Relaxed surfaces of B6NpO12 (R-3)

Miller indices refer to the conventional cell with roughly a = 11.3 Å, c = 5.8 Å. A slab's termination, or an adsorbate's site, needn't be the most stable one. Unless it was free, the lattice is the bulk crystal's, which may come from another functional.

A (10-11) slab (18 B, 3 Np and 36 O atoms, net moment 3 μB), relaxed in r2SCAN:
57
Lattice="6.7852 0 0 -2.5406 6.2916 0 0 0 30.8343" pbc="T T F"
O 3.519 0.792 8.123
B 4.097 1.975 8.507
O 3.225 3.056 8.512
O 5.412 2.127 8.853
B 0.663 6.048 8.949
O -0.631 5.645 9.132
O 1.705 5.431 9.603
B -0.597 2.214 9.983
O 0.632 2.812 9.98
Np 2.525 3.701 10.318
B -1.31 5.433 10.299
O 4.402 4.594 10.385
O 3.408 1.982 11.062
O 5.761 1.631 11.164
O -0.939 6.119 11.42
B 4.501 1.343 11.602
O 2.177 4.436 12.199
O 4.312 0.467 12.627
B -1.164 5.779 12.719
B 2.032 5.497 13.059
O -0.678 4.585 13.164
O 0.747 0.371 13.552
B -1.005 3.625 14.072
O 4.484 3.223 14.199
O 2.076 5.225 14.394
O 0.012 3.012 14.757
O 2.761 1.896 15.082
B 3.707 2.869 15.263
Np 0.837 1.24 15.417
B 2.211 5.903 15.571
O 5.697 0.584 15.752
O -0.879 5.76 16.077
O 3.842 3.547 16.44
O 1.433 5.548 16.636
B 0.137 5.147 16.763
O 0.926 2.109 17.283
O -0.189 4.187 17.67
B 3.886 3.275 17.775
B 0.296 2.993 18.115
O 4.146 2.013 18.207
O 3.741 4.335 18.636
B 3.958 1.137 19.232
O 0.072 2.653 19.415
O 2.698 0.85 19.67
O 5.05 0.498 19.773
O 1.516 4.177 20.449
B 0.443 3.338 20.535
Np 3.392 5.07 20.517
B 2.27 0.266 20.851
O -1.499 5.96 20.854
O 4.213 3.34 21.231
O -0.236 3.127 21.702
B 5.255 2.724 21.885
O 3.047 0.353 21.981
B 4.362 0.505 22.327
O 2.693 5.716 22.322
O 4.94 1.688 22.711

A (3-1-21) slab (24 B, 4 Np and 48 O atoms, net moment 4 μB), relaxed in r2SCAN:
76
Lattice="6.7852 0 0 -0.8366 10.1562 0 0 0 26.9193" pbc="T T F"
O 4.024 1.936 8.062
O 3.946 4.354 8.056
B 4.651 3.233 8.177
O 5.74 5.947 8.22
O 3.427 6.758 8.334
O 5.984 3.032 8.378
B 3.629 8.078 8.443
O 2.594 9.063 8.441
O 1.45 2.482 8.51
O 4.895 8.622 8.475
Np 2.51 0.769 8.614
B 4.382 5.667 8.608
B 0.453 3.458 8.666
O -0.049 9.974 8.791
O 0.797 4.689 9.082
B -0.008 5.825 9.076
B 5.622 9.331 9.341
O 0.358 6.826 9.944
O 4.393 5.413 10.108
O 2.724 0.907 10.623
O 5.356 9.449 10.653
B 0.312 6.922 11.305
O 5.756 1.478 11.405
B 6.303 0.248 11.635
O 3.453 7.381 11.827
B 3.042 0.616 11.945
B 6.075 2.723 11.913
O 0.597 3.101 11.908
O 1.109 7.831 11.941
O 2.293 4.73 12.039
Np 4.246 5.48 12.049
B 2.407 8.231 11.981
O 6.201 6.207 12.052
O 2.689 9.544 12.243
O 5.067 3.565 12.26
B 1.384 3.934 12.656
O -0.707 10.072 12.8
O 2.956 1.584 12.886
O 1.289 3.879 14.034
O 4.115 5.546 14.119
B 2.861 1.528 14.263
O 5.962 1.897 14.66
O 0.719 6.074 14.676
O 1.952 0.732 14.88
B 1.001 7.387 14.938
O 3.992 9.411 14.867
Np 5.948 10.138 14.87
O 3.647 2.361 15.011
B 4.955 2.739 15.006
B 1.203 4.846 14.974
O 2.299 7.787 14.979
O -0.045 8.238 15.093
B 4.727 5.214 15.284
O 5.274 3.984 15.514
B 3.096 8.697 15.615
O 1.521 4.555 16.296
O 4.837 6.169 16.267
O 6.636 0.049 16.811
O 3.05 8.793 16.976
B 4.571 6.288 17.579
O 3.448 0.773 17.837
B 3.416 9.793 17.843
O 3.457 5.644 18.128
B 3.792 2.004 18.254
Np 1.735 4.693 18.306
B 5.811 9.952 18.311
O 2.795 2.98 18.409
O 5.299 6.997 18.444
O 5.045 2.43 18.541
O 0.814 6.556 18.479
B -0.221 7.541 18.476
O -0.019 8.86 18.585
B 6.379 2.229 18.742
O 4.453 9.672 18.699
O 0.298 1.109 18.863
O 0.221 3.526 18.858

A (21-31) slab (24 B, 4 Np and 48 O atoms, net moment 4 μB), relaxed in r2SCAN with the first 32 atoms held:
76
Lattice="6.7852 0 0 0.8366 10.1562 0 0 0 29.6915" pbc="T T F"
O 5.658 0.224 12.242
O 7.193 8.124 12.311
O 2.766 3.634 12.617
O 0.978 5.867 12.603
B 4.368 0.332 12.675
O 4.386 6.746 12.815
Np 0.837 3.926 13.285
O 4.072 1.105 13.755
B 4.09 7.52 13.895
O 0.696 1.985 13.967
O 5.693 4.218 13.952
O 2.8 7.628 14.327
O 2.102 9.883 14.258
O 5.123 8.116 14.572
B 1.25 0.999 14.742
B 2.004 8.63 14.79
B 4.668 1.39 14.95
B 4.75 3.916 14.901
O 1.631 4.43 15.12
O 4.653 2.662 15.433
O 3.954 4.918 15.364
O 5.222 0.405 15.725
O 1.062 8.328 15.739
B 2.664 5.026 15.797
O 1.845 1.284 15.937
Np 5.918 8.62 16.407
O 2.368 5.799 16.877
B 1.55 2.058 17.017
O 5.777 6.679 17.089
O 3.989 8.912 17.074
O 0.259 2.166 17.449
O 6.346 4.421 17.38
O 7.121 10.05 8.444
B 6.295 8.923 8.455
O 4.971 9.134 8.475
O 6.766 7.654 8.656
O 2.316 7.989 8.695
B 1.202 7.47 9.245
O 2.241 0.64 9.379
B 6.561 0.455 9.639
O 6.181 1.696 9.963
Np 3.516 9.172 9.962
O 1.25 6.799 10.464
O 4.136 7.371 10.584
O 1.14 9.669 10.614
B 5.845 2.612 10.916
O 4.046 5.081 11.171
O 4.534 2.779 11.278
O 6.837 3.377 11.472
B 4.147 6.381 11.542
B 3.792 3.85 11.716
B 0.861 6.929 11.757
B 7.21 9.366 11.759
O 4.249 9.918 11.89
O 2.506 2.628 17.801
B 6.329 3.18 17.932
B 5.893 5.617 17.934
B 2.962 8.695 17.975
B 2.607 6.164 18.15
O 6.703 9.169 18.22
O 2.221 9.766 18.413
O 2.708 7.465 18.52
B 0.909 9.934 18.776
O 5.614 2.876 19.077
O 2.619 5.174 19.108
O 5.505 5.746 19.228
O 6.522 0.693 19.729
Np 3.238 3.373 19.73
B 6.142 1.935 20.053
O 3.677 1.749 20.313
B 5.552 5.076 20.447
O 4.438 4.556 20.996
O 6.774 4.891 21.035
O 6.418 2.496 21.248
O 1.783 3.411 21.217
B 0.459 3.622 21.237
